Relaxed structures from a DFT study of adsorbed atomic Se on the (111) surface of Cu (Fm-3m); unreconstructed, with the A step (close-packed, with a square microfacet), on the vicinal (557) surface with terraces 12.4 Å wide, one Se per 7.6 Å of step

They can include metastable forms, forms that only their symmetry keeps from distorting, and reference structures, such as a clean host or a free molecule. Many lattices were held, and may come from another functional.

A slab (84 Cu and 1 Se atoms), relaxed in PBEsol with the first 42 atoms held:
85
Lattice="7.5721 0 0 3.786 12.5568 0 0 0 23.7" pbc="T T F"
Cu 3.155 8.561 5.507
Cu 5.679 8.561 5.507
Cu 8.203 8.561 5.507
Cu 4.417 10.718 5.866
Cu 6.941 10.718 5.866
Cu 9.465 10.718 5.866
Cu 1.893 0.317 6.224
Cu 4.417 0.317 6.224
Cu 6.941 0.317 6.224
Cu 3.155 2.473 6.583
Cu 5.679 2.473 6.583
Cu 8.203 2.473 6.583
Cu 1.893 4.63 6.942
Cu 4.417 4.63 6.942
Cu 6.941 4.63 6.942
Cu 3.155 6.786 7.301
Cu 5.679 6.786 7.301
Cu 8.203 6.786 7.301
Cu 4.417 8.942 7.659
Cu 6.941 8.942 7.659
Cu 9.465 8.942 7.659
Cu 5.679 11.098 8.018
Cu 8.203 11.098 8.018
Cu 10.727 11.098 8.018
Cu 0.631 0.698 8.377
Cu 3.155 0.698 8.377
Cu 5.679 0.698 8.377
Cu 1.893 2.854 8.736
Cu 4.417 2.854 8.736
Cu 6.941 2.854 8.736
Cu 3.155 5.01 9.094
Cu 5.679 5.01 9.094
Cu 8.203 5.01 9.094
Cu 4.417 7.166 9.453
Cu 6.941 7.166 9.453
Cu 9.465 7.166 9.453
Cu 3.155 9.322 9.812
Cu 5.679 9.322 9.812
Cu 8.203 9.322 9.812
Cu 4.417 11.479 10.171
Cu 6.941 11.479 10.171
Cu 9.465 11.479 10.171
Cu 1.893 1.071 10.51
Cu 4.417 1.076 10.508
Cu 6.941 1.076 10.508
Cu 3.155 3.239 10.864
Cu 5.679 3.232 10.867
Cu 8.203 3.239 10.864
Cu 1.893 5.402 11.241
Cu 4.42 5.404 11.233
Cu 6.938 5.404 11.233
Cu 3.147 7.544 11.615
Cu 8.211 7.544 11.615
Cu 5.679 7.55 11.619
Cu 4.408 9.706 11.952
Cu 6.95 9.706 11.952
Cu 9.465 9.7 11.964
Cu 5.679 11.862 12.302
Cu 8.201 11.852 12.308
Cu 10.729 11.852 12.308
Cu 0.63 1.468 12.639
Cu 3.156 1.468 12.639
Cu 5.679 1.451 12.648
Cu 1.893 3.642 12.986
Cu 4.42 3.644 12.983
Cu 6.938 3.644 12.983
Cu 3.164 5.785 13.417
Cu 5.679 5.802 13.429
Cu 8.194 5.785 13.417
Cu 4.429 7.946 13.741
Cu 6.929 7.946 13.741
Cu 9.465 7.889 13.775
Cu 3.215 10.119 14.13
Cu 5.679 10.115 14.06
Cu 8.144 10.119 14.13
Cu 9.465 12.245 14.44
Cu 4.429 12.258 14.423
Cu 6.929 12.258 14.423
Cu 1.893 1.813 14.77
Cu 4.418 1.805 14.772
Cu 6.94 1.805 14.772
Cu 3.159 3.907 15.041
Cu 5.679 3.911 15.043
Cu 8.199 3.907 15.041
Se 9.465 9.119 15.766

A slab (84 Cu and 1 Se atoms), relaxed in PBEsol with the first 42 atoms held:
85
Lattice="7.5721 0 0 3.786 12.5568 0 0 0 23.7" pbc="T T F"
Cu 3.155 8.561 5.507
Cu 5.679 8.561 5.507
Cu 8.203 8.561 5.507
Cu 4.417 10.718 5.866
Cu 6.941 10.718 5.866
Cu 9.465 10.718 5.866
Cu 1.893 0.317 6.224
Cu 4.417 0.317 6.224
Cu 6.941 0.317 6.224
Cu 3.155 2.473 6.583
Cu 5.679 2.473 6.583
Cu 8.203 2.473 6.583
Cu 1.893 4.63 6.942
Cu 4.417 4.63 6.942
Cu 6.941 4.63 6.942
Cu 3.155 6.786 7.301
Cu 5.679 6.786 7.301
Cu 8.203 6.786 7.301
Cu 4.417 8.942 7.659
Cu 6.941 8.942 7.659
Cu 9.465 8.942 7.659
Cu 5.679 11.098 8.018
Cu 8.203 11.098 8.018
Cu 10.727 11.098 8.018
Cu 0.631 0.698 8.377
Cu 3.155 0.698 8.377
Cu 5.679 0.698 8.377
Cu 1.893 2.854 8.736
Cu 4.417 2.854 8.736
Cu 6.941 2.854 8.736
Cu 3.155 5.01 9.094
Cu 5.679 5.01 9.094
Cu 8.203 5.01 9.094
Cu 4.417 7.166 9.453
Cu 6.941 7.166 9.453
Cu 9.465 7.166 9.453
Cu 3.155 9.322 9.812
Cu 5.679 9.322 9.812
Cu 8.203 9.322 9.812
Cu 4.417 11.479 10.171
Cu 6.941 11.479 10.171
Cu 9.465 11.479 10.171
Cu 1.893 1.078 10.512
Cu 4.417 1.075 10.513
Cu 6.941 1.078 10.512
Cu 3.159 3.234 10.863
Cu 5.675 3.234 10.863
Cu 8.203 3.238 10.863
Cu 1.904 5.394 11.214
Cu 4.417 5.409 11.244
Cu 6.93 5.394 11.214
Cu 3.142 7.548 11.625
Cu 5.692 7.548 11.625
Cu 8.203 7.567 11.595
Cu 4.417 9.706 11.953
Cu 6.941 9.682 11.981
Cu 9.465 9.682 11.981
Cu 5.68 11.865 12.303
Cu 8.203 11.855 12.305
Cu 10.726 11.865 12.303
Cu 0.631 1.464 12.643
Cu 3.158 1.465 12.647
Cu 5.676 1.465 12.647
Cu 1.895 3.629 12.984
Cu 6.939 3.629 12.984
Cu 4.417 3.65 12.996
Cu 8.203 5.778 13.262
Cu 3.173 5.802 13.424
Cu 5.661 5.802 13.424
Cu 4.417 7.978 13.734
Cu 6.927 7.943 13.844
Cu 9.479 7.943 13.844
Cu 3.154 10.113 14.087
Cu 5.68 10.113 14.087
Cu 8.203 10.126 14.098
Cu 4.417 12.25 14.429
Cu 6.933 12.258 14.433
Cu 9.473 12.258 14.433
Cu 4.417 1.813 14.776
Cu 1.87 1.86 14.768
Cu 6.964 1.86 14.768
Cu 3.167 3.922 15.06
Cu 5.667 3.922 15.06
Cu 8.203 4.092 15.089
Se 8.203 6.587 15.46

A slab (84 Cu and 1 Se atoms), relaxed in PBEsol with the first 42 atoms held:
85
Lattice="7.5721 0 0 3.786 12.5568 0 0 0 23.7" pbc="T T F"
Cu 3.155 8.561 5.507
Cu 5.679 8.561 5.507
Cu 8.203 8.561 5.507
Cu 4.417 10.718 5.866
Cu 6.941 10.718 5.866
Cu 9.465 10.718 5.866
Cu 1.893 0.317 6.224
Cu 4.417 0.317 6.224
Cu 6.941 0.317 6.224
Cu 3.155 2.473 6.583
Cu 5.679 2.473 6.583
Cu 8.203 2.473 6.583
Cu 1.893 4.63 6.942
Cu 4.417 4.63 6.942
Cu 6.941 4.63 6.942
Cu 3.155 6.786 7.301
Cu 5.679 6.786 7.301
Cu 8.203 6.786 7.301
Cu 4.417 8.942 7.659
Cu 6.941 8.942 7.659
Cu 9.465 8.942 7.659
Cu 5.679 11.098 8.018
Cu 8.203 11.098 8.018
Cu 10.727 11.098 8.018
Cu 0.631 0.698 8.377
Cu 3.155 0.698 8.377
Cu 5.679 0.698 8.377
Cu 1.893 2.854 8.736
Cu 4.417 2.854 8.736
Cu 6.941 2.854 8.736
Cu 3.155 5.01 9.094
Cu 5.679 5.01 9.094
Cu 8.203 5.01 9.094
Cu 4.417 7.166 9.453
Cu 6.941 7.166 9.453
Cu 9.465 7.166 9.453
Cu 3.155 9.322 9.812
Cu 5.679 9.322 9.812
Cu 8.203 9.322 9.812
Cu 4.417 11.479 10.171
Cu 6.941 11.479 10.171
Cu 9.465 11.479 10.171
Cu 1.893 1.074 10.512
Cu 4.415 1.08 10.51
Cu 6.943 1.08 10.51
Cu 3.155 3.24 10.861
Cu 5.679 3.237 10.859
Cu 8.203 3.24 10.861
Cu 1.893 5.4 11.242
Cu 4.406 5.402 11.243
Cu 6.952 5.402 11.243
Cu 5.679 7.539 11.608
Cu 3.149 7.551 11.608
Cu 8.209 7.551 11.608
Cu 4.418 9.709 11.951
Cu 6.941 9.709 11.951
Cu 9.465 9.687 11.976
Cu 5.679 11.87 12.305
Cu 8.202 11.869 12.3
Cu 10.728 11.869 12.3
Cu 0.631 1.47 12.647
Cu 3.155 1.47 12.647
Cu 5.679 1.464 12.639
Cu 1.893 3.631 12.977
Cu 4.411 3.637 12.984
Cu 6.947 3.637 12.984
Cu 3.201 5.823 13.412
Cu 5.679 5.802 13.405
Cu 8.157 5.823 13.412
Cu 4.433 7.986 13.73
Cu 6.925 7.986 13.73
Cu 9.465 7.954 13.82
Cu 3.156 10.11 14.085
Cu 5.679 10.117 14.087
Cu 8.202 10.11 14.085
Cu 4.416 12.24 14.432
Cu 6.942 12.24 14.432
Cu 9.465 12.249 14.426
Cu 1.893 1.82 14.764
Cu 4.402 1.822 14.764
Cu 6.956 1.822 14.764
Cu 5.679 3.903 15.032
Cu 3.182 3.948 15.101
Cu 8.176 3.948 15.101
Se 1.893 5.947 15.489

A slab (84 Cu and 1 Se atoms), relaxed in PBEsol with the first 42 atoms held:
85
Lattice="7.5721 0 0 3.786 12.5568 0 0 0 23.7" pbc="T T F"
Cu 3.155 8.561 5.507
Cu 5.679 8.561 5.507
Cu 8.203 8.561 5.507
Cu 4.417 10.718 5.866
Cu 6.941 10.718 5.866
Cu 9.465 10.718 5.866
Cu 1.893 0.317 6.224
Cu 4.417 0.317 6.224
Cu 6.941 0.317 6.224
Cu 3.155 2.473 6.583
Cu 5.679 2.473 6.583
Cu 8.203 2.473 6.583
Cu 1.893 4.63 6.942
Cu 4.417 4.63 6.942
Cu 6.941 4.63 6.942
Cu 3.155 6.786 7.301
Cu 5.679 6.786 7.301
Cu 8.203 6.786 7.301
Cu 4.417 8.942 7.659
Cu 6.941 8.942 7.659
Cu 9.465 8.942 7.659
Cu 5.679 11.098 8.018
Cu 8.203 11.098 8.018
Cu 10.727 11.098 8.018
Cu 0.631 0.698 8.377
Cu 3.155 0.698 8.377
Cu 5.679 0.698 8.377
Cu 1.893 2.854 8.736
Cu 4.417 2.854 8.736
Cu 6.941 2.854 8.736
Cu 3.155 5.01 9.094
Cu 5.679 5.01 9.094
Cu 8.203 5.01 9.094
Cu 4.417 7.166 9.453
Cu 6.941 7.166 9.453
Cu 9.465 7.166 9.453
Cu 3.155 9.322 9.812
Cu 5.679 9.322 9.812
Cu 8.203 9.322 9.812
Cu 4.417 11.479 10.171
Cu 6.941 11.479 10.171
Cu 9.465 11.479 10.171
Cu 1.893 1.078 10.507
Cu 4.418 1.082 10.516
Cu 6.94 1.082 10.516
Cu 3.155 3.236 10.87
Cu 5.679 3.241 10.867
Cu 8.203 3.236 10.87
Cu 1.893 5.401 11.243
Cu 4.421 5.402 11.236
Cu 6.937 5.402 11.236
Cu 3.155 7.546 11.603
Cu 5.679 7.54 11.608
Cu 8.203 7.546 11.603
Cu 4.419 9.707 11.95
Cu 6.94 9.707 11.95
Cu 9.465 9.708 11.948
Cu 5.679 11.87 12.301
Cu 8.204 11.869 12.296
Cu 10.726 11.869 12.296
Cu 0.643 1.474 12.659
Cu 3.143 1.474 12.659
Cu 5.679 1.483 12.66
Cu 1.893 3.649 13.005
Cu 4.405 3.658 12.996
Cu 6.953 3.658 12.996
Cu 3.161 5.807 13.418
Cu 5.679 5.81 13.442
Cu 8.197 5.807 13.418
Cu 9.465 7.948 13.726
Cu 4.416 7.954 13.734
Cu 6.942 7.954 13.734
Cu 3.151 10.084 14.077
Cu 5.679 10.08 14.081
Cu 8.207 10.084 14.077
Cu 4.41 12.201 14.41
Cu 6.948 12.201 14.41
Cu 9.465 12.223 14.421
Cu 1.893 1.728 14.828
Cu 4.424 1.796 14.773
Cu 6.934 1.796 14.773
Cu 5.679 3.925 15.036
Cu 3.208 3.974 15.105
Cu 8.15 3.974 15.105
Se 1.893 3.053 16.767

A slab (84 Cu and 1 Se atoms), relaxed in PBEsol with the first 42 atoms held:
85
Lattice="7.5721 0 0 3.786 12.5568 0 0 0 23.7" pbc="T T F"
Cu 3.155 8.561 5.507
Cu 5.679 8.561 5.507
Cu 8.203 8.561 5.507
Cu 4.417 10.718 5.866
Cu 6.941 10.718 5.866
Cu 9.465 10.718 5.866
Cu 1.893 0.317 6.224
Cu 4.417 0.317 6.224
Cu 6.941 0.317 6.224
Cu 3.155 2.473 6.583
Cu 5.679 2.473 6.583
Cu 8.203 2.473 6.583
Cu 1.893 4.63 6.942
Cu 4.417 4.63 6.942
Cu 6.941 4.63 6.942
Cu 3.155 6.786 7.301
Cu 5.679 6.786 7.301
Cu 8.203 6.786 7.301
Cu 4.417 8.942 7.659
Cu 6.941 8.942 7.659
Cu 9.465 8.942 7.659
Cu 5.679 11.098 8.018
Cu 8.203 11.098 8.018
Cu 10.727 11.098 8.018
Cu 0.631 0.698 8.377
Cu 3.155 0.698 8.377
Cu 5.679 0.698 8.377
Cu 1.893 2.854 8.736
Cu 4.417 2.854 8.736
Cu 6.941 2.854 8.736
Cu 3.155 5.01 9.094
Cu 5.679 5.01 9.094
Cu 8.203 5.01 9.094
Cu 4.417 7.166 9.453
Cu 6.941 7.166 9.453
Cu 9.465 7.166 9.453
Cu 3.155 9.322 9.812
Cu 5.679 9.322 9.812
Cu 8.203 9.322 9.812
Cu 4.417 11.479 10.171
Cu 6.941 11.479 10.171
Cu 9.465 11.479 10.171
Cu 1.893 1.078 10.512
Cu 4.413 1.081 10.512
Cu 6.945 1.081 10.512
Cu 3.153 3.24 10.865
Cu 5.679 3.239 10.861
Cu 8.205 3.24 10.865
Cu 1.893 5.401 11.249
Cu 4.417 5.399 11.244
Cu 6.941 5.399 11.244
Cu 3.154 7.542 11.609
Cu 5.679 7.54 11.607
Cu 8.205 7.542 11.609
Cu 4.419 9.705 11.95
Cu 6.939 9.705 11.95
Cu 9.465 9.709 11.95
Cu 5.679 11.867 12.301
Cu 8.2 11.867 12.299
Cu 10.73 11.867 12.299
Cu 5.679 1.467 12.633
Cu 0.638 1.479 12.654
Cu 3.148 1.479 12.654
Cu 4.408 3.644 12.991
Cu 6.95 3.644 12.991
Cu 1.893 3.654 13.006
Cu 3.16 5.815 13.429
Cu 5.679 5.802 13.43
Cu 8.198 5.815 13.429
Cu 4.42 7.959 13.733
Cu 6.938 7.959 13.733
Cu 9.465 7.961 13.734
Cu 3.158 10.097 14.077
Cu 5.679 10.097 14.08
Cu 8.2 10.097 14.077
Cu 4.422 12.233 14.427
Cu 6.937 12.233 14.427
Cu 9.465 12.221 14.422
Cu 4.424 1.791 14.746
Cu 6.934 1.791 14.746
Cu 1.893 1.824 14.784
Cu 5.679 3.9 15.039
Cu 3.239 3.948 15.109
Cu 8.119 3.948 15.109
Se 1.893 4.584 16.773

A slab (84 Cu and 1 Se atoms), relaxed in PBEsol with the first 42 atoms held:
85
Lattice="7.5721 0 0 3.786 12.5568 0 0 0 23.7" pbc="T T F"
Cu 3.155 8.561 5.507
Cu 5.679 8.561 5.507
Cu 8.203 8.561 5.507
Cu 4.417 10.718 5.866
Cu 6.941 10.718 5.866
Cu 9.465 10.718 5.866
Cu 1.893 0.317 6.224
Cu 4.417 0.317 6.224
Cu 6.941 0.317 6.224
Cu 3.155 2.473 6.583
Cu 5.679 2.473 6.583
Cu 8.203 2.473 6.583
Cu 1.893 4.63 6.942
Cu 4.417 4.63 6.942
Cu 6.941 4.63 6.942
Cu 3.155 6.786 7.301
Cu 5.679 6.786 7.301
Cu 8.203 6.786 7.301
Cu 4.417 8.942 7.659
Cu 6.941 8.942 7.659
Cu 9.465 8.942 7.659
Cu 5.679 11.098 8.018
Cu 8.203 11.098 8.018
Cu 10.727 11.098 8.018
Cu 0.631 0.698 8.377
Cu 3.155 0.698 8.377
Cu 5.679 0.698 8.377
Cu 1.893 2.854 8.736
Cu 4.417 2.854 8.736
Cu 6.941 2.854 8.736
Cu 3.155 5.01 9.094
Cu 5.679 5.01 9.094
Cu 8.203 5.01 9.094
Cu 4.417 7.166 9.453
Cu 6.941 7.166 9.453
Cu 9.465 7.166 9.453
Cu 3.155 9.322 9.812
Cu 5.679 9.322 9.812
Cu 8.203 9.322 9.812
Cu 4.417 11.479 10.171
Cu 6.941 11.479 10.171
Cu 9.465 11.479 10.171
Cu 1.892 1.071 10.509
Cu 4.417 1.068 10.513
Cu 6.942 1.071 10.509
Cu 3.154 3.225 10.866
Cu 5.68 3.225 10.866
Cu 8.203 3.226 10.866
Cu 1.895 5.393 11.233
Cu 4.417 5.391 11.233
Cu 6.939 5.393 11.233
Cu 3.16 7.539 11.608
Cu 5.674 7.539 11.608
Cu 8.203 7.533 11.593
Cu 4.417 9.698 11.958
Cu 6.927 9.694 11.955
Cu 9.479 9.694 11.955
Cu 5.672 11.844 12.311
Cu 8.203 11.84 12.316
Cu 10.734 11.844 12.311
Cu 3.15 1.442 12.648
Cu 5.684 1.442 12.648
Cu 0.631 1.438 12.654
Cu 1.894 3.638 12.983
Cu 4.417 3.631 12.982
Cu 6.94 3.638 12.983
Cu 3.156 5.791 13.424
Cu 5.678 5.791 13.424
Cu 8.203 5.786 13.417
Cu 4.417 7.923 13.736
Cu 6.952 7.913 13.719
Cu 9.454 7.913 13.719
Cu 3.09 10.032 14.118
Cu 5.744 10.032 14.118
Cu 8.203 10.066 14.063
Cu 6.95 12.227 14.435
Cu 9.456 12.227 14.435
Cu 4.417 12.297 14.483
Cu 1.903 1.829 14.764
Cu 4.417 1.801 14.773
Cu 6.931 1.829 14.764
Cu 3.16 3.915 15.044
Cu 5.674 3.915 15.044
Cu 8.203 3.924 15.046
Se 4.417 10.511 15.973
